Relaxed structures: Fm-3m Cu(110) on P-3m1 SrZn2P2(0001)

8 cells of Cu(110) on 5 of SrZn2P2(0001), with [001] along [1-100]; the film is strained by +0.7% and −1.3% in the plane and +0.7% along its normal. The learned potential PET-MAD placed the film on the substrate, for up to three pairs of terminations. DFT then relaxed up to 6 Å on each side of the interface, with the rest of the substrate held and the rest of the film rigid, and the same atoms of each slab alone.

The strained slab of Fm-3m Cu(110) alone (Cu80), relaxed in r2SCAN+rVV10:
80
Lattice="0 7.0461 0 -10.1701 -3.523 0 0 0 25.6" pbc="T T F"
Cu -9.436 -2.789 7.2
Cu -9.436 0.734 7.2
Cu -6.894 0.734 7.2
Cu -4.35 0.734 7.2
Cu -1.807 0.735 7.2
Cu -6.893 4.257 7.2
Cu -4.351 4.256 7.2
Cu -1.808 4.256 7.2
Cu -8.166 -1.028 8.343
Cu -5.623 -1.027 8.343
Cu -3.08 -1.027 8.342
Cu -8.165 2.495 8.343
Cu -5.623 2.495 8.343
Cu -3.08 2.495 8.344
Cu -0.538 2.495 8.344
Cu -0.538 6.018 8.344
Cu -9.44 -2.789 9.656
Cu -9.44 0.735 9.655
Cu -6.897 0.734 9.655
Cu -4.354 0.733 9.656
Cu -1.812 0.734 9.656
Cu -6.897 4.257 9.655
Cu -4.354 4.258 9.655
Cu -1.812 4.257 9.655
Cu -8.17 -1.027 10.901
Cu -5.628 -1.028 10.901
Cu -3.085 -1.028 10.901
Cu -8.17 2.495 10.901
Cu -5.627 2.496 10.901
Cu -3.085 2.496 10.901
Cu -0.542 2.496 10.901
Cu -0.542 6.019 10.902
Cu -9.442 -2.789 12.163
Cu -9.442 0.734 12.163
Cu -6.9 0.734 12.163
Cu -4.357 0.734 12.163
Cu -1.815 0.734 12.163
Cu -6.9 4.257 12.163
Cu -4.357 4.257 12.163
Cu -1.815 4.257 12.164
Cu -8.172 -1.028 13.427
Cu -5.629 -1.028 13.427
Cu -3.087 -1.028 13.427
Cu -8.172 2.495 13.427
Cu -5.629 2.495 13.427
Cu -3.087 2.495 13.427
Cu -0.544 2.495 13.427
Cu -0.544 6.019 13.427
Cu -9.443 -2.789 14.67
Cu -9.443 0.734 14.67
Cu -6.901 0.734 14.67
Cu -4.358 0.734 14.67
Cu -1.815 0.734 14.67
Cu -6.901 4.257 14.67
Cu -4.358 4.257 14.67
Cu -1.815 4.257 14.67
Cu -8.167 -1.027 15.915
Cu -5.625 -1.027 15.915
Cu -3.082 -1.027 15.915
Cu -8.167 2.496 15.915
Cu -5.625 2.496 15.915
Cu -3.082 2.496 15.915
Cu -0.539 2.496 15.915
Cu -0.539 6.019 15.915
Cu -9.44 -2.791 17.209
Cu -9.44 0.732 17.209
Cu -6.897 0.732 17.209
Cu -4.355 0.732 17.209
Cu -1.812 0.732 17.209
Cu -6.897 4.255 17.209
Cu -4.355 4.255 17.209
Cu -1.812 4.255 17.209
Cu -8.169 -1.03 18.357
Cu -5.627 -1.03 18.357
Cu -3.084 -1.03 18.357
Cu -8.169 2.493 18.357
Cu -5.627 2.493 18.357
Cu -3.084 2.493 18.357
Cu -0.542 2.493 18.357
Cu -0.542 6.016 18.357
